Relaxed structures from a DFT study of these cases:
- Mg on In's site with added H near the interface of amorphous Al2O3 on amorphous In3GaZn2O8
- Mg on In's site near the interface of amorphous Al2O3 on amorphous In3GaZn2O8

They can include metastable forms and reference structures, such as a clean host or a free molecule. Learned potentials proposed many of the starting structures, and made any amorphous part.

A periodic cell (Al52Ga10HIn29MgO158Zn20, charge -2), relaxed in HSE06:
271
Lattice="11 0 0 0 11 0 0 0 26.1985" pbc="T T T"
O 7.542 9.461 0.235
O 0.335 10.054 0.199
In 8.25 3.524 0.382
O 5.54 7.193 0.616
In 2.589 3.756 0.653
Zn 6.929 0.217 0.804
Zn 3.592 0.342 0.769
O 9.242 5.169 1.035
Ga 5.75 5.307 1.043
O 5.986 3.187 1.119
In 3.47 7.472 1.097
O 1.31 7.7 1.127
In 9.381 9.08 1.084
O 3.876 5.229 1.405
In 0.106 5.996 1.428
Zn 0.062 2.417 1.61
O 9.189 2.275 1.711
O 3.268 9.675 1.751
O 3.293 2.04 1.909
Zn 1.331 9.708 1.955
O 1.052 3.984 2.271
O 5.862 0.131 2.422
O 9.467 7.486 2.411
O 0.872 0.802 2.571
O 8.864 10.499 2.571
O 6.532 5.676 2.747
Zn 8.472 5.72 2.746
In 5.369 2.127 2.768
O 3.903 7.27 3.149
Zn 4.147 5.182 3.424
Ga 10.334 0.085 3.501
Ga 2.351 1.555 3.489
Zn 8.883 2.714 3.554
O 0.573 6.502 3.612
O 0.258 9.443 3.636
In 4.25 9.445 3.602
O 7.168 1.965 3.942
O 9.451 4.497 4.042
O 4.761 3.513 4.148
Ga 10.196 7.73 4.132
O 6.136 8.939 4.187
In 7.259 10.714 4.182
O 3.535 0.363 4.284
In 0.659 4.436 4.327
Zn 2.314 7.102 4.313
O 10.04 1.471 4.611
In 6.441 6.912 4.611
O 2.685 5.268 4.831
O 1.774 2.59 4.899
O 8.537 7.158 5.008
O 2.926 8.706 5.233
Zn 1.168 9.49 5.421
In 6.316 2.902 5.621
O 8.81 10.182 5.617
O 6.863 5.013 5.678
O 10.822 8.111 5.896
O 6.338 0.526 5.988
Zn 4.322 0.555 6.057
In 8.967 4.969 6.098
In 3.1 3.956 6.296
O 0.133 4.897 6.288
O 5.157 6.949 6.273
In 9.202 1.053 6.513
Zn 1.188 1.623 6.578
O 4.509 2.451 6.607
O 8.138 2.944 6.715
In 8.868 8.422 6.892
O 1.094 10.682 6.887
Zn 0.362 6.607 7.11
In 3.887 8.275 7.147
Zn 5.884 5.508 7.355
O 10.609 2.126 7.495
O 9.354 6.424 7.65
O 4.319 10.309 7.561
O 2.137 2.861 7.794
O 1.762 7.796 7.883
O 7.177 8.765 8.044
In 6.442 10.779 8.005
O 4.157 4.77 8.094
Ga 0.908 9.491 8.259
O 8.385 0.573 8.405
In 4.039 2.569 8.731
In 7.814 2.805 8.849
O 6.903 4.777 8.831
O 10.157 9.142 8.803
O 5.984 1.76 8.905
In 0.376 3.048 9.164
O 4.328 8.073 9.209
Zn 8.612 5.627 9.291
O 9.457 3.866 9.752
O 3.305 1.035 9.9
Zn 2.249 7.591 9.901
O 1.787 9.677 9.864
In 3.949 10.085 9.883
In 6.555 8.243 10.025
In 4.617 5.316 10.094
O 6.065 10.293 10.141
In 9.28 0.111 10.218
O 10.913 1.306 10.313
O 1.8 3.858 10.427
Ga 10.104 8.064 10.377
O 8.481 7.199 10.452
Zn 1.59 0.504 10.672
O 4.579 3.315 10.712
O 0.487 6.943 10.656
Zn 5.973 1.576 10.896
O 7.994 1.701 10.889
O 5.961 6.526 10.997
O 3.159 6.438 11.146
O 9.794 9.527 11.545
Ga 2.978 2.954 11.646
In 9.214 2.99 11.928
In 1.401 5.416 11.928
O 3.728 9.535 11.985
Zn 7.63 6.377 12.178
O 2.135 1.448 12.29
Mg 4.537 7.493 12.318
O 10.864 3.976 12.497
O 6.26 8.581 12.492
O 5.376 1.211 12.672
O 7.984 4.543 12.722
Zn 5.465 10.306 12.752
O 2.932 4.252 12.921
O 10.062 1.403 13.299
Ga 9.859 8.934 13.323
H 5.546 6.153 13.405
O 8.634 7.545 13.529
Ga 0.883 1.465 13.598
In 2.476 9.358 13.612
O 0.574 8.373 13.764
Zn 4.335 5.106 13.852
O 0.804 5.693 14.036
O 3.449 7.553 13.978
Ga 5.893 1.99 14.216
Al 10.968 4.197 14.231
O 5.698 3.797 14.383
Al 7.483 4.153 14.362
O 7.73 2.352 14.459
In 6.965 8.384 14.472
O 1.393 10.933 14.487
O 6.285 10.348 14.662
O 0.95 2.858 14.789
O 9.433 9.943 14.829
Al 0.725 7.097 14.99
In 9.191 1.062 15.21
O 9.513 4.408 15.263
O 7.309 5.604 15.473
Al 3.622 7.599 15.802
O 3.04 9.35 15.756
O 5.259 1.505 15.935
O 4.052 5.738 15.891
O 10.195 7.245 15.909
O 5.615 7.638 15.953
Al 8.967 5.968 16.052
O 1.926 6.842 16.217
Al 1.786 10.498 16.189
Al 9.72 8.955 16.293
Al 6.156 10.997 16.266
O 2.968 3.454 16.429
Al 5.741 5.807 16.415
Al 1.271 2.624 16.554
Al 2.456 5.149 16.65
O 8.057 8.429 16.603
O 10.401 2.014 16.722
O 7.828 0.37 16.769
O 2.038 1.071 16.875
Al 4.538 2.837 16.921
O 0.272 9.707 16.912
O 0.631 4.301 17.059
Al 9.793 3.606 17.285
O 5.704 4.157 17.283
O 5.503 9.822 17.405
Al 6.531 8.249 17.474
O 8.905 5.191 17.657
O 8.04 2.897 17.769
O 3.853 7.731 17.87
O 6.598 6.393 17.983
Al 7.253 4.449 18.118
Al 7.914 1.241 18.296
Al 4.071 9.385 18.313
O 2.587 10.246 18.286
O 4.22 1.975 18.43
O 2.535 5.301 18.429
Al 0.826 9.619 18.642
Al 2.561 1.114 18.68
O 1.432 2.549 18.777
Al 2.679 6.956 18.917
Al 1.076 4.371 19.002
O 10.202 3.495 19.141
O 1.302 8.001 19.149
O 6.483 0.627 19.164
O 6.805 8.543 19.241
O 9.303 0.902 19.346
O 10.132 9.097 19.255
Al 10.872 1.857 19.482
O 0.042 5.764 19.456
O 0.731 0.191 19.552
Al 7.191 6.817 19.685
Al 5.068 1.558 19.948
O 7.46 4.74 19.881
Al 9.42 5.043 19.874
Al 10.64 7.448 19.889
O 8.903 6.813 20.022
O 4.521 9.385 20.131
Al 6.368 10.019 20.248
Al 9.474 10.375 20.233
O 3.326 0.916 20.409
O 3.403 6.802 20.531
O 1.826 4.314 20.88
O 5.91 6.418 20.878
O 5.875 2.858 20.969
O 7.959 10.219 21.041
O 0.426 1.907 21.246
Al 6.121 4.661 21.303
Al 4.798 7.799 21.268
Al 0.93 0.196 21.416
O 5.555 0.39 21.372
Al 3.776 10.512 21.453
O 9.798 4.652 21.59
Al 2.913 5.508 21.611
O 0.117 7.457 21.608
O 2.062 9.841 21.552
O 10.387 10.421 21.725
O 6.136 8.812 21.971
Al 1.346 3.107 22.056
O 4.331 4.599 22.214
Al 6.479 1.707 22.284
Al 1.67 8.158 22.369
Al 0.067 5.766 22.469
O 3.591 8.258 22.576
Al 7.531 9.596 22.625
O 8.138 2.306 22.684
O 7.15 4.861 22.83
O 1.843 6.304 22.771
O 2.724 2.424 23.011
Al 8.801 4.116 22.953
O 0.592 4.043 23.305
O 3.954 10.925 23.274
O 0.978 0.414 23.435
Al 10.428 10.01 23.413
Al 4.112 3.405 23.503
O 8.947 8.918 23.451
O 7.008 0.095 23.552
O 5.554 2.386 23.681
O 9.779 5.905 23.726
Al 2.615 0.855 23.859
O 0.71 8.803 23.851
O 4.969 6.44 24.122
Al 8.508 1.502 24.242
Al 6.519 5.77 24.23
Al 4.102 7.907 24.203
Al 5.385 10.806 24.319
Al 9.213 7.397 24.387
O 9.798 0.321 24.556
O 9.317 3.372 24.589
O 7.517 7.133 24.816
O 5.34 9.107 24.802
Al 0.059 3.818 24.944
Al 0.506 0.587 25.343
O 3.992 3.387 25.291
O 2.78 8.05 25.345
O 2.329 0.607 25.539
O 7.439 1.789 25.639
Al 5.659 2.564 25.584
O 6.595 4.649 25.595
Al 0.975 8.402 25.613
O 5.166 0.75 25.814
O 0.418 2.301 25.844
O 10.213 7.78 25.78
Al 6.505 8.217 25.799
O 1.004 4.906 25.967

A periodic cell (Al52Ga10HIn29MgO158Zn20, charge -1, net moment 1 μB), relaxed in HSE06:
271
Lattice="11 0 0 0 11 0 0 0 26.1985" pbc="T T T"
O 7.533 9.479 0.242
O 0.339 10.069 0.193
In 8.234 3.548 0.392
O 5.521 7.198 0.596
In 2.584 3.755 0.662
Zn 6.93 0.24 0.812
Zn 3.601 0.348 0.782
O 9.257 5.194 0.996
Ga 5.739 5.318 1.033
O 5.988 3.204 1.125
In 3.457 7.493 1.096
O 1.301 7.717 1.127
In 9.374 9.09 1.093
O 3.87 5.235 1.405
In 0.122 6 1.434
Zn 0.039 2.425 1.623
O 9.161 2.296 1.722
O 3.267 9.684 1.763
O 3.3 2.038 1.94
Zn 1.325 9.727 1.957
O 1.035 4 2.265
O 5.859 0.182 2.429
O 9.468 7.505 2.43
O 0.849 0.802 2.567
O 8.865 10.513 2.578
O 6.545 5.674 2.728
Zn 8.486 5.74 2.704
In 5.373 2.171 2.788
O 3.88 7.276 3.149
Zn 4.125 5.207 3.411
Ga 10.322 0.09 3.53
Ga 2.336 1.519 3.49
Zn 8.86 2.732 3.563
O 0.571 6.519 3.632
In 4.234 9.415 3.633
O 0.27 9.454 3.668
O 7.155 1.969 4.011
O 9.44 4.521 4.025
Ga 10.222 7.758 4.148
O 6.159 8.918 4.089
O 4.74 3.545 4.194
In 7.236 10.707 4.166
In 0.643 4.444 4.328
Zn 2.31 7.111 4.346
O 3.43 0.282 4.352
O 10.047 1.51 4.613
In 6.47 6.919 4.572
O 2.66 5.271 4.809
O 1.77 2.592 4.879
O 8.569 7.181 5.043
O 2.986 8.649 5.331
Zn 1.25 9.503 5.41
O 8.817 10.216 5.594
In 6.287 2.912 5.657
O 6.863 5.023 5.685
O 10.871 8.141 5.947
O 6.246 0.407 5.999
Zn 4.258 0.446 6.121
In 8.96 5.038 6.065
In 3.148 3.901 6.189
O 0.095 4.898 6.306
O 5.29 7.042 6.3
In 9.16 1.098 6.485
Zn 1.202 1.612 6.542
O 4.489 2.355 6.606
O 8.11 2.985 6.761
In 8.88 8.471 6.877
O 1.244 10.675 6.901
Zn 0.373 6.611 7.118
In 3.936 8.162 7.275
Zn 5.913 5.553 7.353
O 10.634 1.994 7.525
O 2.119 2.903 7.739
O 9.351 6.48 7.678
O 4.289 10.191 7.776
O 4.17 4.776 7.991
O 1.832 7.779 7.997
In 6.425 10.824 8.036
O 7.314 8.909 8.167
Ga 0.953 9.5 8.247
O 8.343 0.654 8.393
In 4.011 2.672 8.701
O 10.201 9.195 8.844
O 5.932 1.794 8.911
In 7.765 2.846 8.87
O 6.796 4.891 8.983
In 0.368 3.095 9.072
Zn 8.604 5.64 9.255
O 4.824 7.582 9.336
O 9.449 3.901 9.696
O 1.821 9.716 9.888
O 3.194 1.215 9.979
In 4.687 5.464 9.998
Zn 2.056 7.613 10.005
In 3.901 10.263 9.957
In 6.628 8.367 10.103
In 9.249 0.126 10.161
O 5.977 10.371 10.238
O 10.804 1.427 10.399
O 1.772 3.854 10.383
Ga 10.024 8.09 10.376
O 8.379 7.184 10.495
Zn 1.453 0.543 10.689
O 4.587 3.42 10.671
O 0.355 6.928 10.722
O 7.959 1.735 10.882
Zn 5.947 1.757 10.917
O 3.096 6.481 11.113
Ga 2.965 2.865 11.51
O 9.75 9.545 11.553
In 9.33 2.931 11.833
In 1.404 5.368 11.9
O 5.792 5.931 11.864
O 3.736 9.523 11.984
Zn 7.855 6.327 12.23
O 2.103 1.405 12.303
H 5.754 5.058 12.286
Mg 4.428 7.493 12.283
O 6.243 8.468 12.368
O 10.886 3.995 12.493
Zn 5.526 10.3 12.639
O 5.364 1.223 12.66
O 8.087 4.481 12.691
O 2.897 4.147 12.84
O 10.066 1.417 13.339
Ga 9.919 8.974 13.325
O 8.676 7.58 13.535
Ga 0.893 1.447 13.637
In 2.518 9.369 13.644
O 0.62 8.363 13.753
O 3.54 7.534 13.987
O 0.882 5.66 14.066
Ga 5.891 2.056 14.168
O 5.722 3.904 14.159
Al 10.976 4.194 14.221
Al 7.586 4.156 14.339
Zn 3.918 4.623 14.273
In 7.003 8.404 14.447
O 7.694 2.371 14.53
O 1.402 10.918 14.525
O 6.284 10.328 14.588
O 0.958 2.862 14.799
O 9.45 9.947 14.834
Al 0.745 7.087 14.983
In 9.185 1.072 15.224
O 9.483 4.435 15.185
O 7.302 5.646 15.385
O 3.069 9.349 15.743
Al 3.651 7.606 15.807
O 5.243 1.534 15.875
O 4.062 5.728 15.896
O 10.215 7.24 15.893
O 5.635 7.633 15.912
Al 8.962 5.984 16.02
Al 6.141 0.005 16.199
O 1.948 6.86 16.216
Al 1.822 10.496 16.231
O 3.005 3.494 16.343
Al 9.746 8.951 16.293
Al 5.773 5.816 16.398
Al 1.258 2.627 16.564
O 8.074 8.411 16.574
O 7.804 0.37 16.743
O 10.404 2.034 16.726
Al 2.394 5.166 16.693
O 2.065 1.097 16.874
Al 4.539 2.821 16.939
O 0.287 9.704 16.919
O 0.648 4.32 17.046
O 5.738 4.139 17.209
Al 9.785 3.598 17.331
O 5.505 9.824 17.348
Al 6.544 8.258 17.451
O 8.886 5.175 17.6
O 8.045 2.876 17.791
O 3.876 7.727 17.854
O 6.6 6.388 17.956
Al 7.257 4.43 18.116
O 2.596 10.237 18.235
Al 7.902 1.214 18.295
Al 4.094 9.387 18.304
O 4.215 1.987 18.437
O 2.541 5.304 18.448
Al 2.543 1.106 18.701
Al 0.835 9.618 18.653
O 1.432 2.57 18.755
Al 2.702 6.967 18.927
Al 1.083 4.379 19.052
O 1.315 7.998 19.143
O 6.47 0.61 19.152
O 10.202 3.502 19.152
O 6.804 8.546 19.213
O 9.315 0.884 19.323
O 10.147 9.104 19.261
O 0.029 5.768 19.44
O 0.777 0.214 19.531
Al 10.874 1.856 19.483
Al 7.187 6.818 19.672
O 7.467 4.744 19.866
Al 9.415 5.052 19.904
Al 10.645 7.45 19.89
Al 5.07 1.55 19.96
O 8.9 6.821 20.004
O 4.518 9.382 20.113
Al 9.466 10.37 20.24
Al 6.362 10.007 20.258
O 3.328 0.905 20.402
O 3.408 6.802 20.537
O 1.816 4.324 20.884
O 5.907 6.413 20.857
O 5.886 2.852 20.965
O 7.954 10.223 21.039
O 0.432 1.92 21.233
Al 6.112 4.657 21.311
Al 4.801 7.792 21.276
Al 0.94 0.21 21.431
O 5.549 0.385 21.366
O 2.055 9.839 21.531
Al 3.773 10.5 21.461
O 9.803 4.663 21.601
Al 2.912 5.514 21.623
O 0.118 7.456 21.605
O 10.392 10.437 21.717
O 6.143 8.811 21.939
Al 1.337 3.116 22.07
O 4.33 4.596 22.203
Al 6.486 1.696 22.3
Al 1.666 8.173 22.372
Al 0.068 5.78 22.491
O 3.594 8.288 22.567
Al 7.521 9.607 22.629
O 8.141 2.322 22.686
O 7.148 4.878 22.824
O 1.846 6.319 22.777
O 2.723 2.442 23.008
Al 8.797 4.139 22.963
O 0.588 4.06 23.314
O 3.949 10.937 23.273
O 0.991 0.432 23.417
O 8.941 8.933 23.446
Al 10.42 10.025 23.412
O 6.984 0.103 23.534
Al 4.113 3.416 23.509
O 5.552 2.395 23.679
O 9.764 5.919 23.728
O 0.704 8.82 23.843
Al 2.62 0.877 23.865
O 4.96 6.454 24.075
Al 6.509 5.788 24.224
Al 4.096 7.921 24.201
Al 8.544 1.56 24.257
Al 5.378 10.82 24.325
Al 9.2 7.413 24.392
O 9.807 0.345 24.546
O 9.319 3.384 24.59
O 7.504 7.15 24.814
O 5.34 9.117 24.793
Al 0.06 3.833 24.959
O 3.99 3.394 25.295
O 2.772 8.064 25.337
Al 0.511 0.6 25.352
O 2.332 0.631 25.544
O 7.44 1.809 25.634
Al 5.66 2.575 25.584
O 6.58 4.658 25.582
Al 0.967 8.42 25.613
O 5.166 0.763 25.816
O 10.204 7.806 25.775
Al 6.499 8.236 25.806
O 0.406 2.313 25.854
O 1.017 4.921 25.963
